Relaxed surfaces of C2Tc6N (P-62m)

Miller indices refer to the conventional cell with roughly a = 4.9 Å, c = 9.7 Å. A slab's termination, or an adsorbate's site, needn't be the most stable one. Unless it was free, the lattice is the bulk crystal's, which may come from another functional.

A (0001) slab with CN3Tc6 beyond the crystal's formula (C7N6Tc24), relaxed in r2SCAN:
37
Lattice="4.9058 0 0 -2.4529 4.2485 0 0 0 33.8258" pbc="T T F"
N 2.453 1.416 7.542
N 0 2.832 7.542
Tc 1.621 0 8.546
Tc -0.81 1.404 8.546
Tc 1.642 2.845 8.546
Tc 0 0 10.681
Tc 2.453 1.416 10.684
Tc 0 2.832 10.684
C 1.64 0 12.058
C -0.82 1.42 12.058
C 1.633 2.828 12.058
Tc 0 0 13.448
Tc 2.453 1.416 13.431
Tc 0 2.832 13.431
Tc 1.634 0 15.539
Tc -0.817 1.415 15.539
Tc 1.636 2.834 15.539
C 0 0 16.913
N 2.453 1.416 16.913
N 0 2.832 16.913
Tc 1.634 0 18.287
Tc -0.817 1.415 18.287
Tc 1.636 2.834 18.287
Tc 0 0 20.378
Tc 2.453 1.416 20.395
Tc 0 2.832 20.395
C 1.64 0 21.767
C -0.82 1.42 21.767
C 1.633 2.828 21.767
Tc 0 0 23.144
Tc 2.453 1.416 23.142
Tc 0 2.832 23.142
Tc 1.621 0 25.28
Tc -0.81 1.404 25.28
Tc 1.642 2.845 25.28
N 2.453 1.416 26.284
N 0 2.832 26.284

A (0001) slab with N3Tc6 beyond the crystal's formula (C14N10Tc48), relaxed in r2SCAN:
72
Lattice="4.9058 0 0 0 8.4971 0 0 0 33.8258" pbc="T T F"
N 2.423 1.29 7.583
N 0.018 2.831 7.577
N 0.05 5.767 7.596
Tc 4.07 1.39 8.546
Tc 4.08 4.283 8.535
Tc 1.655 2.833 8.554
Tc 1.667 5.707 8.619
Tc 4.074 7.087 8.615
Tc 1.63 8.442 8.626
Tc 0.004 0.003 10.695
Tc 2.444 1.422 10.684
Tc 4.9 2.834 10.668
Tc 2.448 4.252 10.684
Tc 0.006 5.659 10.686
Tc 2.455 7.084 10.708
C 4.088 4.252 12.043
C 1.635 0.003 12.082
C 4.076 1.421 12.052
C 1.624 2.829 12.064
C 1.634 5.668 12.072
C 4.095 7.076 12.061
Tc 2.45 1.419 13.433
Tc 4.899 2.834 13.422
Tc 4.905 5.664 13.434
Tc 2.455 7.08 13.447
Tc 4.902 0.004 13.453
Tc 2.452 4.246 13.451
Tc 1.631 0.002 15.541
Tc 4.088 1.418 15.54
Tc 1.632 2.833 15.539
Tc 4.086 4.247 15.539
Tc 1.633 5.66 15.54
Tc 4.09 7.083 15.541
C 0 0.002 16.913
N 2.452 1.419 16.913
N 4.905 2.831 16.913
C 2.453 4.246 16.913
N 0 5.663 16.913
N 2.453 7.082 16.913
Tc 1.631 0.002 18.285
Tc 4.088 1.418 18.286
Tc 1.632 2.833 18.286
Tc 4.086 4.247 18.287
Tc 1.633 5.66 18.286
Tc 4.09 7.083 18.285
Tc 4.902 0.004 20.372
Tc 2.45 1.419 20.393
Tc 4.899 2.834 20.404
Tc 2.452 4.246 20.374
Tc 4.905 5.664 20.392
Tc 2.455 7.08 20.379
C 1.635 0.003 21.744
C 4.076 1.421 21.774
C 1.624 2.829 21.762
C 4.088 4.252 21.783
C 1.634 5.668 21.754
C 4.095 7.076 21.765
Tc 0.004 0.003 23.13
Tc 2.444 1.422 23.141
Tc 2.448 4.252 23.141
Tc 0.006 5.659 23.14
Tc 2.455 7.084 23.118
Tc 4.9 2.834 23.158
Tc 1.667 5.707 25.207
Tc 4.074 7.087 25.211
Tc 1.63 8.442 25.2
Tc 4.07 1.39 25.279
Tc 1.655 2.833 25.271
Tc 4.08 4.283 25.291
N 2.423 1.29 26.242
N 0.018 2.831 26.249
N 0.05 5.767 26.23
